Relaxed structures: I4122 CdAs2(100) on F-43m GaAs(111)A

3 cells of CdAs2(100) on 8 of GaAs(111)A, with [010] along [10-1]; the film is strained by −0.1% and −1.9% in the plane and +1.2% along its normal. The learned potential PET-MAD placed the film on the substrate, for up to three pairs of terminations. DFT then relaxed up to 6 Å on each side of the interface, with the rest of the substrate held and the rest of the film rigid, and the same atoms of each slab alone.

The interface (128 As, 36 Cd and 56 Ga atoms), relaxed in r2SCAN+rVV10:
220
Lattice="7.9899 0 0 0 13.8389 0 0 0 60.48" pbc="T T F"
As 4.051 2.331 6.936
As 7.944 2.33 6.938
As 5.997 5.704 6.933
As 3.949 9.249 6.938
As 0.056 9.25 6.936
As 2.002 12.624 6.933
Ga 0.418 0.232 8.035
Ga 3.59 0.231 8.032
Ga 2.004 2.982 8.032
Ga 5.997 3.459 8.013
Ga 4.413 7.151 8.035
Ga 7.585 7.151 8.032
Ga 5.999 9.901 8.032
Ga 2.002 10.379 8.013
As 2 3.481 10.441
As 0.018 6.909 10.445
As 3.98 6.908 10.444
As 5.995 10.4 10.441
As 4.013 13.829 10.445
As 7.974 13.827 10.444
As 5.994 3.458 10.467
As 1.999 10.378 10.467
Ga 1.998 1.155 11.269
Ga 5.993 1.17 11.265
Ga 4.011 4.605 11.266
Ga 7.975 4.605 11.265
Ga 1.998 8.089 11.265
Ga 5.993 8.075 11.269
Ga 0.016 11.524 11.266
Ga 3.98 11.525 11.265
As 1.998 1.153 13.723
As 5.992 1.153 13.723
As 0 4.613 13.723
As 3.995 4.613 13.723
As 1.998 8.073 13.723
As 5.992 8.073 13.723
As 0 11.532 13.723
As 3.995 11.532 13.723
Ga 0 2.307 14.538
Ga 3.995 2.307 14.538
Ga 1.998 5.766 14.538
Ga 5.992 5.766 14.538
Ga 0 9.226 14.538
Ga 3.995 9.226 14.538
Ga 1.998 12.686 14.538
Ga 5.992 12.686 14.538
As 0 2.307 16.985
As 3.995 2.307 16.985
As 1.998 5.766 16.985
As 5.992 5.766 16.985
As 0 9.226 16.985
As 3.995 9.226 16.985
As 1.998 12.686 16.985
As 5.992 12.686 16.985
Ga 0 0 17.8
Ga 3.995 0 17.8
Ga 1.998 3.46 17.8
Ga 5.992 3.46 17.8
Ga 0 6.919 17.8
Ga 3.995 6.919 17.8
Ga 1.998 10.379 17.8
Ga 5.992 10.379 17.8
As 0 0 20.247
As 3.995 0 20.247
As 1.998 3.46 20.247
As 5.992 3.46 20.247
As 0 6.919 20.247
As 3.995 6.919 20.247
As 1.998 10.379 20.247
As 5.992 10.379 20.247
Ga 1.998 1.153 21.062
Ga 5.992 1.153 21.062
Ga 0 4.613 21.062
Ga 3.995 4.613 21.062
Ga 1.998 8.073 21.062
Ga 5.992 8.073 21.062
Ga 0 11.532 21.062
Ga 3.995 11.532 21.062
As 1.998 1.153 23.509
As 5.992 1.153 23.509
As 0 4.613 23.509
As 3.995 4.613 23.509
As 1.998 8.073 23.509
As 5.992 8.073 23.509
As 0 11.532 23.509
As 3.995 11.532 23.509
Ga 5.986 12.673 24.201
Ga 1.997 5.771 24.335
Ga 5.988 5.754 24.251
Ga 0.003 9.242 24.29
Ga 3.993 9.23 24.323
Ga 0.021 2.313 24.357
Ga 3.991 2.302 24.414
Ga 1.996 12.688 24.459
As 5.937 5.744 26.639
As 5.848 12.787 26.588
As 0.073 9.279 26.749
As 0.038 2.409 26.82
As 1.931 5.901 26.795
As 3.975 9.237 26.819
As 4.117 2.368 26.931
Ga 6.017 10.475 27.017
As 1.94 12.78 27.003
Ga 2.089 3.582 27.513
Ga 7.795 6.98 27.527
Ga 7.739 0.114 27.642
Ga 4.027 6.909 27.588
Ga 6.113 3.616 27.847
Ga 2.043 10.431 27.789
Ga 4.031 0.113 27.999
As 6.15 0.161 29.601
As 1.739 9.061 29.939
As 4.481 6.388 29.975
Cd 7.587 6.872 30.037
As 2.685 4.611 30.192
As 2.388 13.826 30.192
Cd 6.294 2.699 30.282
Cd 0.052 12.467 30.398
As 3.684 8.331 31.257
As 3.917 12.495 31.518
As 0.962 1.377 31.671
As 0.633 10.311 31.691
As 4.113 3.43 31.78
As 1.042 5.574 31.751
As 2.519 7.044 33.009
As 2.324 11.51 33.078
As 2.569 2.253 33.282
Cd 4.54 0.401 33.434
Cd 4.494 5.247 33.627
Cd 0.392 13.382 33.577
Cd 0.561 3.933 33.834
Cd 0.487 8.62 33.773
Cd 4.267 9.933 33.873
As 6.416 2.299 34.185
As 6.442 6.949 34.18
As 6.43 11.55 34.183
As 7.941 1.153 35.701
As 4.92 3.499 35.698
As 7.941 5.766 35.701
As 4.92 8.112 35.698
As 7.941 10.38 35.701
As 4.92 12.725 35.698
As 6.428 0.02 37.233
As 6.428 4.632 37.233
As 6.428 9.245 37.233
Cd 4.426 1.761 37.704
Cd 0.447 2.895 37.704
Cd 4.426 6.374 37.704
Cd 0.447 7.508 37.704
Cd 4.426 10.987 37.704
Cd 0.447 12.121 37.704
As 2.436 0.021 38.23
As 2.436 4.634 38.23
As 2.436 9.247 38.23
As 0.925 1.192 39.746
As 3.946 3.46 39.749
As 0.925 5.805 39.746
As 3.946 8.073 39.749
As 0.925 10.418 39.746
As 3.946 12.686 39.749
As 2.433 2.326 41.281
As 2.433 6.939 41.281
As 2.433 11.552 41.281
Cd 4.442 0.588 41.752
Cd 0.432 4.067 41.752
Cd 4.442 5.201 41.752
Cd 0.432 8.68 41.752
Cd 4.442 9.814 41.752
Cd 0.432 13.293 41.752
As 6.431 2.327 42.278
As 6.431 6.94 42.278
As 6.431 11.553 42.278
As 7.941 1.153 43.797
As 4.92 3.499 43.794
As 7.941 5.766 43.797
As 4.92 8.112 43.794
As 7.941 10.38 43.797
As 4.92 12.725 43.794
As 6.428 0.02 45.328
As 6.428 4.633 45.328
As 6.428 9.245 45.328
Cd 4.426 1.761 45.8
Cd 0.447 2.895 45.8
Cd 4.426 6.374 45.8
Cd 0.447 7.508 45.8
Cd 4.426 10.987 45.8
Cd 0.447 12.121 45.8
As 2.436 0.021 46.326
As 2.436 4.634 46.326
As 2.436 9.247 46.326
As 0.925 1.192 47.842
As 3.946 3.46 47.845
As 0.925 5.805 47.842
As 3.946 8.073 47.845
As 0.925 10.418 47.842
As 3.946 12.686 47.845
As 2.429 2.338 49.359
As 2.429 6.951 49.359
As 2.429 11.563 49.359
Cd 4.536 0.674 49.702
Cd 4.536 5.287 49.702
Cd 4.536 9.9 49.702
Cd 0.484 4.131 49.971
Cd 0.484 8.744 49.971
Cd 0.484 13.357 49.971
As 6.518 2.291 50.423
As 6.518 6.904 50.423
As 6.518 11.517 50.423
As 4.956 3.575 51.819
As 4.956 8.188 51.819
As 4.956 12.801 51.819
As 0.038 1.183 52.002
As 0.038 5.796 52.002
As 0.038 10.409 52.002
As 6.63 4.401 53.432
As 6.63 9.014 53.432
As 6.63 13.627 53.432
Cd 4.858 1.641 53.521
Cd 4.858 6.254 53.521
Cd 4.858 10.867 53.521

The strained slab of I4122 CdAs2(100) alone (72 As and 36 Cd atoms), relaxed in r2SCAN+rVV10:
108
Lattice="7.9899 0 0 0 13.8389 0 0 0 38.4" pbc="T T F"
Cd 1.18 7.272 7.361
As 2.465 9.483 7.414
As 2.725 3.565 7.47
As 2.018 0.944 7.551
Cd 7.477 12.765 8.236
Cd 5.957 1.284 8.669
As 1.094 5.083 8.736
As 3.691 13.21 8.687
As 3.939 8.091 8.833
As 0.869 10.483 8.997
As 4.211 3.312 9.312
As 0.714 1.435 9.486
As 2.378 6.734 10.227
As 2.507 11.735 10.33
Cd 4.431 9.771 10.873
As 2.549 2.438 10.98
Cd 0.458 8.669 10.987
Cd 4.264 0.459 11.148
Cd 4.442 5.294 11.111
Cd 0.422 4.066 11.196
Cd 0.539 13.23 11.26
As 6.436 6.981 11.636
As 6.397 11.542 11.621
As 6.397 2.31 11.675
As 7.926 1.165 13.149
As 4.905 3.51 13.146
As 7.926 5.778 13.149
As 4.905 8.123 13.146
As 7.926 10.391 13.149
As 4.905 12.736 13.146
As 6.414 0.031 14.68
As 6.414 4.644 14.68
As 6.414 9.257 14.68
Cd 4.412 1.772 15.152
Cd 0.432 2.906 15.152
Cd 4.412 6.385 15.152
Cd 0.432 7.519 15.152
Cd 4.412 10.998 15.152
Cd 0.432 12.132 15.152
As 2.422 0.032 15.678
As 2.422 4.645 15.678
As 2.422 9.258 15.678
As 0.91 1.203 17.194
As 3.931 3.471 17.197
As 0.91 5.816 17.194
As 3.931 8.084 17.197
As 0.91 10.429 17.194
As 3.931 12.697 17.197
As 2.419 2.337 18.728
As 2.419 6.95 18.728
As 2.419 11.563 18.728
Cd 4.427 0.599 19.2
Cd 0.417 4.079 19.2
Cd 4.427 5.212 19.2
Cd 0.417 8.691 19.2
Cd 4.427 9.825 19.2
Cd 0.417 13.304 19.2
As 6.416 2.338 19.726
As 6.416 6.951 19.726
As 6.416 11.564 19.726
As 7.926 1.165 21.245
As 4.905 3.51 21.242
As 7.926 5.778 21.245
As 4.905 8.123 21.242
As 7.926 10.391 21.245
As 4.905 12.736 21.242
As 6.414 0.031 22.776
As 6.414 4.644 22.776
As 6.414 9.257 22.776
Cd 4.412 1.772 23.248
Cd 0.432 2.906 23.247
Cd 4.412 6.385 23.248
Cd 0.432 7.519 23.247
Cd 4.412 10.998 23.248
Cd 0.432 12.132 23.247
As 2.422 0.032 23.774
As 2.422 4.645 23.774
As 2.422 9.258 23.774
As 0.91 1.203 25.29
As 3.931 3.471 25.293
As 0.91 5.816 25.29
As 3.931 8.084 25.293
As 0.91 10.429 25.29
As 3.931 12.697 25.293
As 2.414 2.349 26.807
As 2.414 6.962 26.807
As 2.414 11.575 26.807
Cd 4.521 0.685 27.149
Cd 4.521 5.298 27.149
Cd 4.521 9.911 27.149
Cd 0.47 4.142 27.419
Cd 0.47 8.755 27.419
Cd 0.47 13.368 27.419
As 6.504 2.303 27.871
As 6.504 6.915 27.871
As 6.504 11.528 27.871
As 4.941 3.586 29.266
As 4.941 8.199 29.266
As 4.941 12.812 29.266
As 0.024 1.194 29.45
As 0.024 5.807 29.45
As 0.024 10.42 29.45
As 6.616 4.412 30.88
As 6.616 9.025 30.88
As 6.616 13.638 30.88
Cd 4.843 1.652 30.968
Cd 4.843 6.265 30.968
Cd 4.843 10.878 30.968

The interface (128 As, 36 Cd and 56 Ga atoms), relaxed in r2SCAN+rVV10:
220
Lattice="7.9899 0 0 0 13.8389 0 0 0 60.48" pbc="T T F"
Ga 0 0.002 6.77
Ga 3.995 6.921 6.77
As 4 2.304 7.637
As 0.005 9.223 7.637
As 0.001 2.205 8.061
As 2.091 5.816 8.058
As 5.91 5.815 8.052
As 3.996 9.124 8.061
As 1.915 12.734 8.052
As 6.086 12.735 8.058
Ga 3.998 0.146 8.719
Ga 2.131 3.382 8.713
Ga 5.864 3.388 8.718
Ga 0.003 7.066 8.719
Ga 1.869 10.307 8.718
Ga 6.126 10.302 8.713
Ga 0.01 0 9.28
Ga 4.005 6.919 9.28
As 1.994 3.462 11.242
As 5.997 3.462 11.246
As 0.002 6.913 11.246
As 2.002 10.381 11.246
As 5.989 10.381 11.242
As 3.997 13.833 11.246
As 0.001 0.001 11.581
As 3.996 6.92 11.581
Ga 1.998 1.153 12.135
Ga 5.992 1.153 12.135
Ga 0 4.613 12.135
Ga 3.995 4.613 12.135
Ga 1.998 8.073 12.135
Ga 5.992 8.073 12.135
Ga 0 11.532 12.135
Ga 3.995 11.532 12.135
As 1.998 1.153 14.581
As 5.992 1.153 14.581
As 0 4.613 14.581
As 3.995 4.613 14.581
As 1.998 8.073 14.581
As 5.992 8.073 14.581
As 0 11.532 14.581
As 3.995 11.532 14.581
Ga 0 2.307 15.397
Ga 3.995 2.307 15.397
Ga 1.998 5.766 15.397
Ga 5.992 5.766 15.397
Ga 0 9.226 15.397
Ga 3.995 9.226 15.397
Ga 1.998 12.686 15.397
Ga 5.992 12.686 15.397
As 0 2.307 17.843
As 3.995 2.307 17.843
As 1.998 5.766 17.843
As 5.992 5.766 17.843
As 0 9.226 17.843
As 3.995 9.226 17.843
As 1.998 12.686 17.843
As 5.992 12.686 17.843
Ga 0 0 18.659
Ga 3.995 0 18.659
Ga 1.998 3.46 18.659
Ga 5.992 3.46 18.659
Ga 0 6.919 18.659
Ga 3.995 6.919 18.659
Ga 1.998 10.379 18.659
Ga 5.992 10.379 18.659
As 0 0 21.105
As 3.995 0 21.105
As 1.998 3.46 21.105
As 5.992 3.46 21.105
As 0 6.919 21.105
As 3.995 6.919 21.105
As 1.998 10.379 21.105
As 5.992 10.379 21.105
Ga 1.998 1.153 21.92
Ga 5.992 1.153 21.92
Ga 0 4.613 21.92
Ga 3.995 4.613 21.92
Ga 1.998 8.073 21.92
Ga 5.992 8.073 21.92
Ga 0 11.532 21.92
Ga 3.995 11.532 21.92
As 5.97 1.11 24.348
As 1.986 1.182 24.33
As 4.056 4.623 24.363
As 0.013 4.658 24.364
As 2.005 8.055 24.376
As 5.953 8.099 24.401
As 4.009 11.532 24.389
As 7.977 11.525 24.362
Ga 3.998 2.311 25.139
Ga 7.947 2.327 25.061
Ga 1.987 12.709 25.106
Ga 2.054 5.731 25.217
Ga 7.988 9.214 25.183
Ga 6.028 5.806 25.279
Ga 3.955 9.245 25.315
Ga 6.011 12.669 25.284
As 7.92 2.263 27.472
As 1.847 12.757 27.514
As 3.974 2.284 27.621
As 2.393 5.806 27.621
As 3.87 8.943 27.748
As 7.942 9.25 27.653
Ga 6.008 3.605 27.82
As 6.112 12.646 27.8
As 5.822 6.004 27.875
Ga 0.239 6.843 28.006
Ga 3.982 13.693 27.972
Ga 1.909 3.49 28.242
Ga 2.032 10.426 28.271
Ga 5.794 10.269 28.39
Cd 0.098 0.128 29.196
Cd 7.543 5.349 30.224
As 1.48 2.204 30.381
As 1.473 7.307 30.42
As 2.301 11.48 30.499
Cd 6.038 9.799 31.046
As 0.281 12.384 31.502
As 2.981 5.731 31.577
As 3.224 1.153 31.659
As 7.945 3.37 31.88
As 7.952 8.12 32.11
As 3.343 10.132 32.136
As 1.615 13.793 33.095
As 1.587 4.601 33.245
Cd 3.673 7.296 33.645
As 1.61 9.156 33.619
Cd 3.579 2.801 33.728
Cd 7.651 10.984 33.839
Cd 3.544 12.116 33.91
Cd 7.666 1.598 33.954
Cd 7.613 6.219 33.977
As 5.548 4.541 34.372
As 5.577 9.176 34.383
As 5.578 13.8 34.368
As 4.06 1.127 35.882
As 7.081 3.395 35.885
As 4.06 5.74 35.882
As 7.081 8.008 35.885
As 4.06 10.353 35.882
As 7.081 12.621 35.885
As 5.568 2.261 37.417
As 5.568 6.874 37.417
As 5.568 11.487 37.417
Cd 7.577 0.523 37.888
Cd 3.566 4.002 37.889
Cd 7.577 5.136 37.888
Cd 3.566 8.615 37.889
Cd 7.577 9.749 37.888
Cd 3.566 13.228 37.889
As 1.576 2.262 38.415
As 1.576 6.875 38.415
As 1.576 11.488 38.415
As 3.086 1.088 39.933
As 0.065 3.434 39.93
As 3.086 5.701 39.933
As 0.065 8.046 39.93
As 3.086 10.314 39.933
As 0.065 12.659 39.93
As 1.573 4.567 41.465
As 1.573 9.18 41.465
As 1.573 13.793 41.465
Cd 7.561 1.696 41.937
Cd 3.582 2.83 41.936
Cd 7.561 6.309 41.937
Cd 3.582 7.443 41.936
Cd 7.561 10.922 41.937
Cd 3.582 12.056 41.936
As 5.571 4.569 42.463
As 5.571 9.182 42.463
As 5.571 13.795 42.463
As 4.06 1.127 43.978
As 7.081 3.395 43.981
As 4.06 5.74 43.978
As 7.081 8.008 43.981
As 4.06 10.353 43.978
As 7.081 12.621 43.981
As 5.568 2.261 45.513
As 5.568 6.874 45.513
As 5.568 11.487 45.513
Cd 7.577 0.523 45.984
Cd 3.566 4.002 45.985
Cd 7.577 5.136 45.984
Cd 3.566 8.615 45.985
Cd 7.577 9.749 45.984
Cd 3.566 13.228 45.985
As 1.576 2.262 46.511
As 1.576 6.875 46.511
As 1.576 11.488 46.511
As 3.086 1.088 48.029
As 0.065 3.434 48.026
As 3.086 5.701 48.029
As 0.065 8.046 48.026
As 3.086 10.314 48.029
As 0.065 12.659 48.026
As 1.569 4.579 49.544
As 1.569 9.192 49.544
As 1.569 13.805 49.544
Cd 3.675 2.915 49.886
Cd 3.675 7.528 49.886
Cd 3.675 12.141 49.886
Cd 7.614 1.759 50.155
Cd 7.614 6.372 50.155
Cd 7.614 10.985 50.155
As 5.658 4.533 50.607
As 5.658 9.146 50.607
As 5.658 13.759 50.607
As 4.095 1.204 52.003
As 4.095 5.817 52.003
As 4.095 10.43 52.003
As 7.168 3.424 52.187
As 7.168 8.037 52.187
As 7.168 12.65 52.187
As 5.77 2.029 53.616
As 5.77 6.642 53.616
As 5.77 11.255 53.616
Cd 3.997 3.883 53.705
Cd 3.997 8.496 53.705
Cd 3.997 13.109 53.705
